Relaxed structures from a DFT study of CH3C(CH2)CH2 adsorbed on Al-terminated θ-CuAl2(001)

They can include metastable forms and reference structures, such as a clean host or a free molecule. Learned potentials proposed many of the starting structures, and made any amorphous part.

A slab (Al64C4Cu24H7), relaxed in rev-vdW-DF2 with the first 48 atoms held:
99
Lattice="12.0884 0 0 0 12.0884 0 0 0 25" pbc="T T F"
Al 3.979 0.957 6
Al 10.023 0.957 6
Al 0.957 2.065 6
Al 7.001 2.065 6
Al 5.088 3.979 6
Al 11.132 3.979 6
Al 2.065 5.088 6
Al 8.11 5.088 6
Al 3.979 7.001 6
Al 10.023 7.001 6
Al 0.957 8.11 6
Al 7.001 8.11 6
Al 5.088 10.023 6
Al 11.132 10.023 6
Al 2.065 11.132 6
Al 8.11 11.132 6
Cu 0 0 7.218
Cu 6.044 0 7.218
Cu 3.022 3.022 7.218
Cu 9.066 3.022 7.218
Cu 0 6.044 7.218
Cu 6.044 6.044 7.218
Cu 3.022 9.066 7.218
Cu 9.066 9.066 7.218
Al 2.065 0.957 8.435
Al 8.11 0.957 8.435
Al 5.088 2.065 8.435
Al 11.132 2.065 8.435
Al 0.957 3.979 8.435
Al 7.001 3.979 8.435
Al 3.979 5.088 8.435
Al 10.023 5.088 8.435
Al 2.065 7.001 8.435
Al 8.11 7.001 8.435
Al 5.088 8.11 8.435
Al 11.132 8.11 8.435
Al 0.957 10.023 8.435
Al 7.001 10.023 8.435
Al 3.979 11.132 8.435
Al 10.023 11.132 8.435
Cu 0 0 9.653
Cu 6.044 0 9.653
Cu 3.022 3.022 9.653
Cu 9.066 3.022 9.653
Cu 0 6.044 9.653
Cu 6.044 6.044 9.653
Cu 3.022 9.066 9.653
Cu 9.066 9.066 9.653
Al 10.011 0.939 10.798
Al 0.985 2.039 10.82
Al 6.999 2.086 10.806
Al 5.093 3.981 10.829
Al 11.169 3.953 10.811
Al 2.074 5.096 10.813
Al 8.134 5.116 10.801
Al 3.948 7.003 10.816
Al 0.959 8.126 10.804
Al 6.971 8.148 10.812
Al 11.162 10.012 10.818
Al 5.062 10.053 10.817
Al 8.123 11.143 10.796
Al 3.939 0.911 10.88
Al 10.035 7.011 10.854
Al 2.051 11.13 10.972
Cu 6.049 0.016 12.101
Cu 9.089 3.017 12.111
Cu 12.082 6.04 12.125
Cu 6.023 6.062 12.121
Cu 3.003 9.1 12.147
Cu 9.079 9.052 12.13
Cu 12.074 12.072 12.097
Cu 3.04 2.994 12.152
Al 5.219 2.178 13.045
Al 8.14 0.938 13.105
Al 11.148 2.072 13.091
Al 0.933 3.958 13.097
Al 7.051 4.025 13.129
Al 9.986 5.112 13.096
Al 3.888 5.176 13.085
Al 8.129 6.958 13.095
Al 5.118 8.137 13.091
Al 11.304 8.251 13.057
Al 7.013 10.014 13.089
Al 9.987 11.154 13.097
Al 2.021 7.042 13.155
Al 1.822 1.162 13.349
Al 4.273 10.873 13.349
Al 1.048 10.124 13.48
C 3.744 11.783 15.049
C 2.296 0.207 15.108
H 4.464 0.528 15.177
C 1.35 11.092 15.216
H 0.338 11.418 15.525
H 3.923 11.095 15.905
H 1.713 10.394 16
H 2.786 2.055 16.198
C 2.12 1.179 16.285
H 1.083 1.546 16.362
H 2.366 0.666 17.235

A slab (Al64C4Cu24H7), relaxed in rev-vdW-DF2 with the first 48 atoms held:
99
Lattice="12.0884 0 0 0 12.0884 0 0 0 25" pbc="T T F"
Al 3.979 0.957 6
Al 10.023 0.957 6
Al 0.957 2.065 6
Al 7.001 2.065 6
Al 5.088 3.979 6
Al 11.132 3.979 6
Al 2.065 5.088 6
Al 8.11 5.088 6
Al 3.979 7.001 6
Al 10.023 7.001 6
Al 0.957 8.11 6
Al 7.001 8.11 6
Al 5.088 10.023 6
Al 11.132 10.023 6
Al 2.065 11.132 6
Al 8.11 11.132 6
Cu 0 0 7.218
Cu 6.044 0 7.218
Cu 3.022 3.022 7.218
Cu 9.066 3.022 7.218
Cu 0 6.044 7.218
Cu 6.044 6.044 7.218
Cu 3.022 9.066 7.218
Cu 9.066 9.066 7.218
Al 2.065 0.957 8.435
Al 8.11 0.957 8.435
Al 5.088 2.065 8.435
Al 11.132 2.065 8.435
Al 0.957 3.979 8.435
Al 7.001 3.979 8.435
Al 3.979 5.088 8.435
Al 10.023 5.088 8.435
Al 2.065 7.001 8.435
Al 8.11 7.001 8.435
Al 5.088 8.11 8.435
Al 11.132 8.11 8.435
Al 0.957 10.023 8.435
Al 7.001 10.023 8.435
Al 3.979 11.132 8.435
Al 10.023 11.132 8.435
Cu 0 0 9.653
Cu 6.044 0 9.653
Cu 3.022 3.022 9.653
Cu 9.066 3.022 9.653
Cu 0 6.044 9.653
Cu 6.044 6.044 9.653
Cu 3.022 9.066 9.653
Cu 9.066 9.066 9.653
Al 3.963 0.959 10.816
Al 0.956 2.094 10.779
Al 6.997 2.072 10.809
Al 5.099 3.967 10.82
Al 11.164 3.982 10.796
Al 2.039 5.089 10.829
Al 8.125 5.091 10.812
Al 3.935 6.987 10.756
Al 10.012 6.987 10.8
Al 6.97 8.12 10.807
Al 5.078 10.008 10.828
Al 11.15 10.01 10.796
Al 2.068 11.152 10.815
Al 8.124 11.152 10.814
Al 10.03 0.964 10.85
Al 0.965 8.101 10.85
Cu 12.084 0.041 12.128
Cu 9.105 3.016 12.135
Cu 3.019 3.067 12.143
Cu 6.054 6.027 12.113
Cu 2.988 9.074 12.146
Cu 9.032 9.073 12.109
Cu 6.038 12.074 12.125
Cu 0.039 6.06 12.152
Al 3.854 5.287 12.942
Al 11.357 2.279 13.029
Al 8.141 0.916 13.102
Al 2.067 0.999 13.116
Al 5.119 2.082 13.102
Al 6.988 3.924 13.092
Al 10.007 5.133 13.079
Al 8.133 6.973 13.089
Al 5.046 8.072 13.112
Al 11.107 8.157 13.067
Al 6.909 9.942 13.078
Al 0.877 10.023 13.08
Al 9.998 11.148 13.103
Al 3.911 11.203 13.088
Al 1.142 4.186 13.447
Al 1.964 7.159 13.402
C 1.623 7.09 15.54
C 1.125 4.648 15.571
H 0.049 4.849 15.646
H 0.556 7.335 15.602
C 1.99 5.746 15.814
H 2.28 7.868 15.947
H 1.422 3.691 16.017
H 3.748 4.479 15.964
H 4.098 6.24 15.992
C 3.382 5.463 16.297
H 3.362 5.448 17.402

A slab (Al64C4Cu24H7), relaxed in rev-vdW-DF2 with the first 48 atoms held:
99
Lattice="12.0884 0 0 0 12.0884 0 0 0 25" pbc="T T F"
Al 3.979 0.957 6
Al 10.023 0.957 6
Al 0.957 2.065 6
Al 7.001 2.065 6
Al 5.088 3.979 6
Al 11.132 3.979 6
Al 2.065 5.088 6
Al 8.11 5.088 6
Al 3.979 7.001 6
Al 10.023 7.001 6
Al 0.957 8.11 6
Al 7.001 8.11 6
Al 5.088 10.023 6
Al 11.132 10.023 6
Al 2.065 11.132 6
Al 8.11 11.132 6
Cu 0 0 7.218
Cu 6.044 0 7.218
Cu 3.022 3.022 7.218
Cu 9.066 3.022 7.218
Cu 0 6.044 7.218
Cu 6.044 6.044 7.218
Cu 3.022 9.066 7.218
Cu 9.066 9.066 7.218
Al 2.065 0.957 8.435
Al 8.11 0.957 8.435
Al 5.088 2.065 8.435
Al 11.132 2.065 8.435
Al 0.957 3.979 8.435
Al 7.001 3.979 8.435
Al 3.979 5.088 8.435
Al 10.023 5.088 8.435
Al 2.065 7.001 8.435
Al 8.11 7.001 8.435
Al 5.088 8.11 8.435
Al 11.132 8.11 8.435
Al 0.957 10.023 8.435
Al 7.001 10.023 8.435
Al 3.979 11.132 8.435
Al 10.023 11.132 8.435
Cu 0 0 9.653
Cu 6.044 0 9.653
Cu 3.022 3.022 9.653
Cu 9.066 3.022 9.653
Cu 0 6.044 9.653
Cu 6.044 6.044 9.653
Cu 3.022 9.066 9.653
Cu 9.066 9.066 9.653
Al 3.95 0.944 10.796
Al 10.023 0.944 10.824
Al 0.949 2.088 10.808
Al 6.983 2.083 10.808
Al 11.146 3.985 10.818
Al 2.063 5.114 10.782
Al 8.117 5.1 10.809
Al 3.946 7 10.781
Al 10.018 6.997 10.827
Al 0.988 8.107 10.838
Al 6.988 8.113 10.804
Al 5.097 10.004 10.806
Al 11.178 10.006 10.765
Al 2.047 11.12 10.849
Al 8.129 11.14 10.816
Al 5.079 3.982 10.852
Cu 9.076 3.018 12.123
Cu 3.026 3.074 12.131
Cu 6.008 6.024 12.127
Cu 0.008 6.089 12.143
Cu 9.065 9.056 12.121
Cu 0.02 12.087 12.144
Cu 6.06 12.083 12.115
Cu 2.993 9.079 12.155
Al 3.74 5.33 13.03
Al 11.274 8.318 12.963
Al 3.955 11.211 13.041
Al 8.158 0.914 13.09
Al 2.105 0.988 13.09
Al 5.109 2.078 13.102
Al 11.194 2.125 13.088
Al 6.972 3.93 13.098
Al 0.946 4.014 13.116
Al 9.987 5.124 13.099
Al 8.108 6.96 13.1
Al 5.097 8.118 13.07
Al 6.96 9.968 13.088
Al 10.017 11.141 13.088
Al 1.093 10.199 13.415
Al 1.873 7.229 13.481
C 1.548 7.64 15.612
C 1.16 10.114 15.579
H 0.476 7.439 15.718
C 1.982 8.977 15.808
H 0.087 9.993 15.76
H 3.803 10.158 15.802
H 4.072 8.384 15.865
H 1.559 11.074 15.923
H 2.184 6.864 16.052
C 3.413 9.204 16.191
H 3.472 9.254 17.293

A slab (Al64C4Cu24H7), relaxed in rev-vdW-DF2 with the first 48 atoms held:
99
Lattice="12.0884 0 0 0 12.0884 0 0 0 25" pbc="T T F"
Al 3.979 0.957 6
Al 10.023 0.957 6
Al 0.957 2.065 6
Al 7.001 2.065 6
Al 5.088 3.979 6
Al 11.132 3.979 6
Al 2.065 5.088 6
Al 8.11 5.088 6
Al 3.979 7.001 6
Al 10.023 7.001 6
Al 0.957 8.11 6
Al 7.001 8.11 6
Al 5.088 10.023 6
Al 11.132 10.023 6
Al 2.065 11.132 6
Al 8.11 11.132 6
Cu 0 0 7.218
Cu 6.044 0 7.218
Cu 3.022 3.022 7.218
Cu 9.066 3.022 7.218
Cu 0 6.044 7.218
Cu 6.044 6.044 7.218
Cu 3.022 9.066 7.218
Cu 9.066 9.066 7.218
Al 2.065 0.957 8.435
Al 8.11 0.957 8.435
Al 5.088 2.065 8.435
Al 11.132 2.065 8.435
Al 0.957 3.979 8.435
Al 7.001 3.979 8.435
Al 3.979 5.088 8.435
Al 10.023 5.088 8.435
Al 2.065 7.001 8.435
Al 8.11 7.001 8.435
Al 5.088 8.11 8.435
Al 11.132 8.11 8.435
Al 0.957 10.023 8.435
Al 7.001 10.023 8.435
Al 3.979 11.132 8.435
Al 10.023 11.132 8.435
Cu 0 0 9.653
Cu 6.044 0 9.653
Cu 3.022 3.022 9.653
Cu 9.066 3.022 9.653
Cu 0 6.044 9.653
Cu 6.044 6.044 9.653
Cu 3.022 9.066 9.653
Cu 9.066 9.066 9.653
Al 3.971 0.958 10.812
Al 7.019 2.044 10.815
Al 0.931 2.063 10.795
Al 5.103 3.949 10.802
Al 11.13 3.952 10.795
Al 8.143 5.104 10.791
Al 3.955 6.977 10.806
Al 10.025 6.994 10.812
Al 0.928 8.125 10.802
Al 7.001 8.123 10.83
Al 5.101 10.023 10.83
Al 11.11 10.041 10.815
Al 2.082 11.165 10.791
Al 2.052 5.074 10.871
Al 8.15 11.172 10.863
Al 10.024 0.958 10.966
Cu 6.054 0 12.141
Cu 12.073 0.004 12.109
Cu 2.985 3.036 12.137
Cu 9.071 3.006 12.109
Cu 0.014 6.007 12.137
Cu 6.054 6.048 12.108
Cu 3.028 9.075 12.108
Cu 9.067 9.076 12.142
Al 2.021 0.974 13.144
Al 5.068 2.118 13.091
Al 0.714 3.736 13.058
Al 6.965 3.988 13.056
Al 10.039 5.045 13.142
Al 3.961 5.129 13.101
Al 8.181 6.92 13.088
Al 2.108 6.983 13.101
Al 5.092 8.113 13.11
Al 11.185 8.09 13.09
Al 0.968 9.987 13.057
Al 6.937 9.959 13.091
Al 3.896 11.205 13.088
Al 7.781 1.255 13.382
Al 10.325 10.801 13.384
Al 10.926 1.859 13.55
C 8.569 1.264 15.222
C 10.335 11.59 15.223
C 10.083 1.015 15.255
H 8.34 2.292 15.56
H 11.364 11.364 15.561
H 8.041 0.573 15.909
H 9.646 11.061 15.913
H 11.8 1.477 16.547
C 10.711 1.646 16.507
H 10.539 2.735 16.547
H 10.271 1.206 17.423
